Relaxed structures: F-43m ZnS(100) on P21/c La2Si2O7(011)

6 cells of ZnS(100) on 1 of La2Si2O7(011), with [010] along [100]; the film is strained by +1.0% and −2.1% in the plane and +0.7% along its normal. The learned potential PET-MAD placed the film on the substrate, for up to three pairs of terminations. DFT then relaxed up to 6 Å on each side of the interface, with the rest of the substrate held and the rest of the film rigid, and the same atoms of each slab alone.

The interface (24 La, 84 O, 42 S, 24 Si and 42 Zn atoms), relaxed in r2SCAN+rVV10:
216
Lattice="5.4243 0 0 -0.0936 15.7818 0 0 0 53.76" pbc="T T F"
La 4.159 8.813 7.144
La 4.361 2.788 7.35
O 2.598 10.458 7.361
O 1.254 2.454 7.577
O -0.059 10.707 7.72
O 0.51 7.665 7.803
O 4.003 0.796 7.963
La 3.93 12.674 8.353
O 2.923 4.249 8.548
Si 1.398 10.665 8.454
O 0.158 4.462 8.62
O 3.037 7.548 8.668
Si 1.486 3.535 8.752
O 5.3 14.545 9.028
Si 1.482 7.847 9.094
O 1.75 12.05 9.186
Si 4.056 15.571 9.21
O 2.789 14.564 9.343
O 1.398 9.43 9.524
La 4.201 5.778 9.995
O 1.453 2.929 10.295
O 0.997 6.945 10.328
O 4.534 12.316 10.44
O 4.272 0.711 10.558
La 1.281 13.653 10.934
O 3.96 10.018 11.514
Si 1.524 3.777 11.682
O 2.748 4.847 11.68
O 3.736 7.356 11.767
Si 4.138 11.605 11.827
O 0.158 4.639 11.961
Si 4.211 0.273 12.109
Si 3.972 8.756 12.504
O 2.79 12.223 12.493
O -0.082 15.005 12.459
O 2.753 15.262 12.535
La 1.401 6.818 12.659
O -0.044 11.924 12.823
O 1.871 2.879 12.973
O 4.497 1.539 13.064
O 5.337 8.669 13.399
O 2.748 8.839 13.607
La 4.075 3.812 13.798
La 1.358 0.878 13.957
La 4.066 13.662 14.231
La 1.349 10.728 14.39
O 2.677 5.701 14.582
O 0.087 5.87 14.789
O 0.927 13.001 15.125
O 3.553 11.661 15.216
O 0.044 2.616 15.365
La 4.023 7.722 15.53
O 2.634 2.317 15.696
Si 1.452 5.784 15.685
O 2.578 15.059 15.654
O -0.011 15.317 15.73
Si 1.214 14.267 16.079
O 5.299 9.881 16.187
Si 1.278 2.92 16.378
O 1.738 7.153 16.485
Si 3.943 10.743 16.481
O 2.71 9.691 16.59
O 1.448 4.509 16.686
La 4.108 0.986 17.17
O 1.217 13.835 17.642
O 0.888 2.108 17.713
O 4.537 7.585 17.756
O 4.113 11.64 17.827
La 1.317 8.707 18.299
O 3.976 5.184 18.782
O 2.715 0.002 18.878
O 3.686 2.54 18.984
Si 1.388 14.732 18.988
Si 4.147 6.773 19.091
O 0.031 15.594 19.282
Si 4.117 11.208 19.39
O 5.342 10.158 19.739
Si 3.973 3.909 19.784
O 2.79 7.377 19.773
O 2.753 10.415 19.815
La 1.401 1.971 19.939
O 5.38 7.077 20.104
O 4.404 12.474 20.344
O 1.778 13.814 20.253
O 5.337 3.823 20.679
O 2.748 3.993 20.887
La 3.982 14.747 21.078
La 1.264 11.813 21.237
La 4.066 8.816 21.511
La 1.349 5.881 21.671
O 2.677 0.854 21.862
O 0.087 1.024 22.07
O 0.927 8.154 22.405
O 3.553 6.814 22.496
O -0.049 13.551 22.645
La 4.023 2.875 22.81
O 2.578 10.213 22.934
O -0.017 10.474 22.912
Si 1.441 0.922 22.964
O 2.526 13.245 22.953
O 5.302 4.974 23.428
Si 1.194 9.441 23.356
O 1.623 2.324 23.74
Si 3.977 5.891 23.735
Si 1.179 13.817 23.691
O 2.7 4.889 23.766
O 1.342 15.426 23.97
La 3.998 11.892 24.356
O 1.071 9.132 24.932
O 0.821 12.943 25.003
O 4.119 2.958 25.14
O 4.313 6.721 25.082
La 1.335 4.023 25.456
O 3.554 13.666 25.855
O 2.658 10.907 26.118
O 3.699 0.562 26.325
Si 1.511 9.771 26.383
Si 4.289 2.107 26.479
Si 4.092 6.34 26.657
O 0.442 2.137 26.828
O 2.62 5.666 26.763
Si 4.094 14.829 26.807
O 5.185 5.167 27.131
O 0.256 10.599 27.069
O 0.22 14.878 27.237
La 1.597 12.742 27.26
O 2.016 8.614 27.352
O 4.506 7.598 27.578
O 3.359 2.697 27.689
O 3.137 14.583 28.142
La 1.758 0.864 28.202
Zn 4.493 9.523 28.331
La 1.272 6.795 28.366
Zn 4.353 4.074 28.748
S 3.206 11.062 29.699
Zn 4.203 14.688 29.796
S 0.611 3.05 30.024
S 3.357 5.651 30.123
S 0.322 8.651 30.247
S 0.623 13.581 30.164
S 3.237 0.656 30.614
Zn 1.979 9.829 31.295
Zn 4.56 12.073 31.317
Zn 1.924 4.413 31.461
Zn 4.595 7.129 31.513
Zn 4.787 2.002 31.671
Zn 1.778 14.883 31.743
S 0.573 5.774 32.803
S 3.195 8.447 32.8
S 0.551 11.008 32.803
S 3.278 13.512 32.815
S 3.277 3.209 32.919
S 0.563 0.515 32.972
Zn 1.966 1.843 34.246
Zn 4.669 4.514 34.225
Zn 1.906 7.105 34.183
Zn 4.603 9.704 34.168
Zn 1.841 12.31 34.207
Zn 4.51 14.913 34.219
S 3.297 0.508 35.553
S 0.569 3.138 35.553
S 3.265 5.768 35.553
S 0.538 8.399 35.553
S 3.234 11.029 35.553
S 0.506 13.659 35.553
Zn 4.644 1.823 36.913
Zn 1.916 4.453 36.913
Zn 4.612 7.083 36.913
Zn 1.885 9.714 36.913
Zn 4.581 12.344 36.913
Zn 1.853 14.974 36.913
S 0.585 0.508 38.258
S 3.281 3.138 38.258
S 0.553 5.768 38.258
S 3.25 8.399 38.258
S 0.522 11.029 38.258
S 3.219 13.659 38.258
Zn 1.932 1.823 39.618
Zn 4.628 4.453 39.618
Zn 1.9 7.083 39.618
Zn 4.597 9.714 39.618
Zn 1.869 12.344 39.618
Zn 4.566 14.974 39.618
S 3.297 0.508 40.963
S 0.569 3.138 40.963
S 3.265 5.768 40.963
S 0.538 8.399 40.963
S 3.234 11.029 40.963
S 0.506 13.659 40.963
Zn 4.644 1.824 42.3
Zn 1.917 4.454 42.322
Zn 4.613 7.084 42.3
Zn 1.886 9.714 42.322
Zn 4.582 12.345 42.3
Zn 1.855 14.975 42.322
S 0.574 0.523 43.664
S 3.29 3.124 43.664
S 0.543 5.784 43.664
S 3.259 8.384 43.664
S 0.512 11.044 43.664
S 3.227 13.645 43.664
Zn 1.93 1.826 45.039
Zn 4.627 4.455 45.019
Zn 1.899 7.086 45.039
Zn 4.596 9.716 45.019
Zn 1.867 12.347 45.039
Zn 4.565 14.976 45.019
S 3.147 0.349 46.42
S 0.719 3.304 46.422
S 3.116 5.61 46.42
S 0.688 8.565 46.422
S 3.085 10.871 46.42
S 0.657 13.826 46.422
Zn 4.646 1.827 46.632
Zn 4.615 7.088 46.632
Zn 4.583 12.348 46.632

The strained slab of F-43m ZnS(100) alone (42 S and 42 Zn atoms), relaxed in r2SCAN+rVV10:
84
Lattice="5.4243 0 0 -0.0936 15.7818 0 0 0 30.24" pbc="T T F"
Zn 4.624 4.452 6.75
Zn 4.561 14.974 6.75
Zn 4.593 9.715 6.751
S 0.648 13.504 6.95
S 3.149 0.665 6.953
S 0.711 2.981 6.95
S 3.118 5.925 6.953
S 0.679 8.242 6.951
S 3.086 11.187 6.953
Zn 1.915 4.452 8.341
Zn 1.884 9.713 8.341
Zn 1.853 14.973 8.341
Zn 4.645 1.821 8.363
Zn 4.614 7.082 8.362
Zn 4.583 12.343 8.363
S 0.575 0.492 9.713
S 3.286 3.151 9.713
S 0.544 5.753 9.713
S 3.255 8.412 9.712
S 0.513 11.013 9.714
S 3.224 13.672 9.712
Zn 1.931 1.821 11.057
Zn 4.628 4.451 11.078
Zn 1.9 7.082 11.057
Zn 4.596 9.712 11.078
Zn 1.869 12.343 11.057
Zn 4.565 14.973 11.078
S 3.293 0.505 12.412
S 0.565 3.135 12.412
S 3.262 5.765 12.412
S 0.534 8.396 12.412
S 3.23 11.026 12.412
S 0.503 13.656 12.412
Zn 4.64 1.819 13.771
Zn 1.912 4.45 13.771
Zn 4.609 7.08 13.771
Zn 1.881 9.71 13.771
Zn 4.577 12.341 13.771
Zn 1.85 14.971 13.771
S 0.581 0.505 15.117
S 3.277 3.135 15.117
S 0.549 5.765 15.117
S 3.246 8.396 15.117
S 0.518 11.026 15.117
S 3.215 13.656 15.117
Zn 1.928 1.819 16.476
Zn 4.624 4.45 16.476
Zn 1.896 7.08 16.476
Zn 4.593 9.71 16.476
Zn 1.865 12.341 16.476
Zn 4.562 14.971 16.476
S 3.293 0.505 17.822
S 0.565 3.135 17.822
S 3.262 5.765 17.822
S 0.534 8.396 17.822
S 3.23 11.026 17.822
S 0.503 13.656 17.822
Zn 4.641 1.821 19.159
Zn 1.913 4.45 19.181
Zn 4.609 7.081 19.159
Zn 1.882 9.711 19.181
Zn 4.578 12.342 19.159
Zn 1.851 14.971 19.181
S 0.571 0.52 20.522
S 3.286 3.12 20.522
S 0.539 5.781 20.522
S 3.255 8.381 20.522
S 0.508 11.041 20.522
S 3.224 13.642 20.522
Zn 1.926 1.822 21.897
Zn 4.623 4.452 21.878
Zn 1.895 7.083 21.897
Zn 4.592 9.713 21.878
Zn 1.864 12.344 21.897
Zn 4.561 14.973 21.878
S 3.143 0.346 23.279
S 0.715 3.301 23.281
S 3.112 5.607 23.279
S 0.684 8.562 23.281
S 3.081 10.867 23.279
S 0.653 13.822 23.281
Zn 4.642 1.824 23.491
Zn 4.611 7.085 23.491
Zn 4.58 12.345 23.491

The interface (24 La, 84 O, 42 S, 24 Si and 42 Zn atoms), relaxed in r2SCAN+rVV10:
216
Lattice="5.4243 0 0 -0.0936 15.7818 0 0 0 56" pbc="T T F"
La 4.159 8.813 6.587
La 4.361 2.788 6.793
O 2.598 10.458 6.804
O 1.254 2.454 7.02
O 0.51 7.665 7.246
O -0.059 10.707 7.163
O 4.003 0.796 7.406
La 3.93 12.674 7.796
Si 1.398 10.665 7.897
O 2.923 4.249 7.991
O 0.158 4.462 8.063
O 3.037 7.548 8.111
Si 1.486 3.535 8.196
Si 1.482 7.847 8.537
O 5.3 14.545 8.471
O 1.75 12.05 8.629
Si 4.056 15.571 8.653
O 2.789 14.564 8.787
O 1.398 9.43 8.967
La 4.201 5.778 9.438
O 1.453 2.929 9.738
O 0.997 6.945 9.771
O 4.534 12.316 9.883
O 4.272 0.711 10.001
La 1.281 13.653 10.377
O 3.96 10.018 10.958
Si 1.524 3.777 11.125
O 2.748 4.847 11.123
O 3.736 7.356 11.21
Si 4.138 11.605 11.271
O 0.158 4.639 11.405
Si 4.211 0.273 11.552
Si 3.972 8.756 11.947
O 2.79 12.223 11.936
O -0.082 15.005 11.902
O 2.753 15.262 11.978
La 1.401 6.818 12.102
O -0.044 11.924 12.267
O 1.871 2.879 12.416
O 4.497 1.539 12.508
O 5.337 8.669 12.843
O 2.748 8.839 13.05
La 4.075 3.812 13.242
La 1.358 0.878 13.401
La 4.066 13.662 13.675
La 1.349 10.728 13.834
O 2.677 5.701 14.025
O 0.087 5.87 14.233
O 0.927 13.001 14.568
O 3.553 11.661 14.659
O 0.044 2.616 14.809
La 4.023 7.722 14.973
O 2.634 2.317 15.139
Si 1.452 5.784 15.128
O 2.578 15.059 15.097
O -0.011 15.317 15.173
Si 1.214 14.267 15.522
O 5.299 9.881 15.63
Si 1.278 2.92 15.821
O 1.738 7.153 15.928
Si 3.943 10.743 15.924
O 2.71 9.691 16.034
O 1.448 4.509 16.13
La 4.108 0.986 16.614
O 1.217 13.835 17.085
O 0.888 2.108 17.156
O 4.537 7.585 17.199
O 4.113 11.64 17.27
La 1.317 8.707 17.742
O 3.976 5.184 18.226
O 2.715 0.002 18.322
O 3.686 2.54 18.427
Si 1.388 14.732 18.431
Si 4.147 6.773 18.535
O 0.031 15.594 18.725
Si 4.117 11.208 18.833
Si 3.973 3.909 19.227
O 2.79 7.377 19.216
O 5.342 10.158 19.182
O 2.753 10.415 19.258
La 1.401 1.971 19.382
O 5.38 7.077 19.547
O 1.778 13.814 19.696
O 4.404 12.474 19.788
O 5.337 3.823 20.123
O 2.748 3.993 20.33
La 3.982 14.747 20.522
La 1.264 11.813 20.681
La 4.066 8.816 20.955
La 1.349 5.881 21.114
O 2.677 0.854 21.305
O 0.087 1.024 21.513
O 0.927 8.154 21.848
O 3.553 6.814 21.939
O -0.049 13.551 22.089
La 4.023 2.875 22.253
Si 1.448 0.943 22.388
O 2.578 10.213 22.377
O -0.005 10.473 22.418
O 2.535 13.248 22.435
Si 1.21 9.423 22.797
O 5.272 5.062 22.959
O 1.69 2.347 23.125
Si 1.187 13.883 23.089
O 2.686 4.845 23.229
Si 3.904 5.921 23.238
O 1.364 15.471 23.402
La 4.047 11.848 23.927
O 1.131 8.994 24.355
O 0.781 13.152 24.463
O 4.42 2.776 24.596
O 3.966 6.762 24.637
La 1.242 3.91 24.891
O 4.006 0.288 25.374
O 2.549 10.912 25.556
Si 1.281 9.904 25.707
O 3.561 13.448 25.682
Si 3.94 1.867 25.831
O 0.051 10.952 25.904
Si 3.962 6.135 26.172
O 2.39 2.174 26.263
O 5.307 5.238 26.287
O 2.546 5.376 26.369
Si 3.943 14.823 26.424
La 1.427 12.844 26.56
O 1.431 8.908 26.958
O 4.911 2.032 27.125
O -0.006 14.761 27.113
O 4.15 7.192 27.386
La 1.132 6.863 27.532
O 2.787 15.005 27.571
La 1.281 0.887 27.769
S 0.997 3.319 30.028
S 0.817 8.705 30.109
S 0.937 13.879 30.055
Zn 0.028 2.252 31.674
Zn 2.138 4.229 31.655
Zn -0.025 7.514 31.718
Zn 2.091 9.493 31.681
Zn -0.02 12.786 31.675
Zn 2.1 14.749 31.671
S 1.102 0.632 32.939
S 3.783 3.251 32.939
S 1.062 5.873 32.939
S 3.72 8.513 32.974
S 1.03 11.163 32.958
S 3.728 13.772 32.96
Zn 2.442 1.927 34.327
Zn 5.109 4.598 34.317
Zn 2.393 7.183 34.34
Zn 5.073 9.873 34.312
Zn 2.377 12.456 34.335
Zn 5.055 15.131 34.314
S 3.795 0.634 35.676
S 1.062 3.265 35.652
S 3.761 5.889 35.677
S 1.019 8.529 35.656
S 3.728 11.157 35.682
S 0.997 13.794 35.658
Zn 5.137 1.95 37.025
Zn 2.409 4.581 37.025
Zn 5.106 7.211 37.025
Zn 2.378 9.841 37.025
Zn 5.075 12.472 37.025
Zn 2.347 15.102 37.025
S 1.078 0.636 38.371
S 3.775 3.266 38.371
S 1.047 5.896 38.371
S 3.743 8.527 38.371
S 1.016 11.157 38.371
S 3.712 13.787 38.371
Zn 2.425 1.95 39.73
Zn 5.122 4.581 39.73
Zn 2.394 7.211 39.73
Zn 5.09 9.841 39.73
Zn 2.363 12.472 39.73
Zn 5.059 15.102 39.73
S 3.79 0.636 41.076
S 1.062 3.266 41.076
S 3.759 5.896 41.076
S 1.031 8.527 41.076
S 3.728 11.157 41.076
S 1 13.787 41.076
Zn 5.137 1.95 42.435
Zn 2.409 4.581 42.435
Zn 5.106 7.211 42.435
Zn 2.378 9.841 42.435
Zn 5.075 12.472 42.435
Zn 2.347 15.102 42.435
S 1.078 0.636 43.794
S 3.774 3.267 43.765
S 1.046 5.896 43.794
S 3.743 8.528 43.765
S 1.015 11.157 43.794
S 3.712 13.788 43.765
Zn 2.444 1.968 45.135
Zn 5.101 4.567 45.137
Zn 2.413 7.229 45.135
Zn 5.069 9.828 45.137
Zn 2.381 12.489 45.135
Zn 5.038 15.088 45.137
S 3.789 0.639 46.504
S 1.064 3.269 46.482
S 3.757 5.9 46.504
S 1.033 8.53 46.482
S 3.726 11.16 46.504
S 1.001 13.79 46.482
Zn 0.033 1.64 47.771
Zn 2.092 4.904 47.774
Zn 0.002 6.901 47.771
Zn 2.061 10.164 47.774
Zn -0.029 12.161 47.771
Zn 2.03 15.425 47.774
S 1.072 0.637 49.383
S 1.04 5.897 49.383
S 1.009 11.158 49.383

The strained slab of F-43m ZnS(100) alone (42 S and 42 Zn atoms), relaxed in r2SCAN+rVV10:
84
Lattice="5.4243 0 0 -0.0936 15.7818 0 0 0 33.6" pbc="T T F"
S 1.071 3.272 7.125
S 1.042 8.533 7.126
S 1.009 13.793 7.126
Zn 0.046 2.27 8.752
Zn 2.103 4.263 8.754
Zn 0.016 7.531 8.752
Zn 2.074 9.524 8.754
Zn -0.016 12.791 8.753
Zn 2.041 14.784 8.754
S 1.089 0.637 10.042
S 3.786 3.267 10.016
S 1.059 5.898 10.043
S 3.756 8.527 10.016
S 1.028 11.159 10.042
S 3.724 13.788 10.016
Zn 2.458 1.938 11.398
Zn 5.114 4.596 11.397
Zn 2.427 7.199 11.398
Zn 5.083 9.857 11.397
Zn 2.396 12.46 11.398
Zn 5.051 15.117 11.397
S 1.073 3.267 12.731
S 1.042 8.527 12.732
S 1.01 13.788 12.732
S 3.801 0.636 12.752
S 3.77 5.897 12.752
S 3.739 11.157 12.752
Zn 5.148 1.952 14.097
Zn 2.421 4.582 14.097
Zn 5.117 7.212 14.097
Zn 2.39 9.842 14.097
Zn 5.086 12.473 14.097
Zn 2.358 15.103 14.097
S 1.089 0.637 15.442
S 3.786 3.267 15.442
S 1.058 5.897 15.442
S 3.755 8.528 15.442
S 1.027 11.158 15.442
S 3.723 13.788 15.442
Zn 2.436 1.952 16.802
Zn 5.133 4.582 16.802
Zn 2.405 7.212 16.802
Zn 5.102 9.842 16.802
Zn 2.374 12.473 16.802
Zn 5.07 15.103 16.802
S 3.801 0.637 18.147
S 1.074 3.267 18.147
S 3.77 5.897 18.147
S 1.042 8.528 18.147
S 3.739 11.158 18.147
S 1.011 13.788 18.147
Zn 5.148 1.952 19.507
Zn 2.421 4.582 19.507
Zn 5.117 7.212 19.507
Zn 2.39 9.842 19.507
Zn 5.086 12.473 19.507
Zn 2.358 15.103 19.507
S 3.786 3.268 20.837
S 3.754 8.529 20.837
S 3.723 13.789 20.837
S 1.089 0.637 20.865
S 1.058 5.897 20.865
S 1.026 11.158 20.865
Zn 2.455 1.969 22.207
Zn 5.112 4.568 22.208
Zn 2.424 7.23 22.207
Zn 5.081 9.829 22.208
Zn 2.393 12.49 22.207
Zn 5.05 15.089 22.208
S 3.8 0.64 23.576
S 1.075 3.27 23.553
S 3.769 5.901 23.576
S 1.044 8.531 23.553
S 3.737 11.162 23.576
S 1.013 13.791 23.553
Zn 0.044 1.641 24.842
Zn 2.103 4.905 24.846
Zn 0.013 6.902 24.842
Zn 2.072 10.165 24.846
Zn -0.018 12.162 24.842
Zn 2.041 15.426 24.846
S 1.083 0.638 26.455
S 1.052 5.898 26.455
S 1.02 11.159 26.455
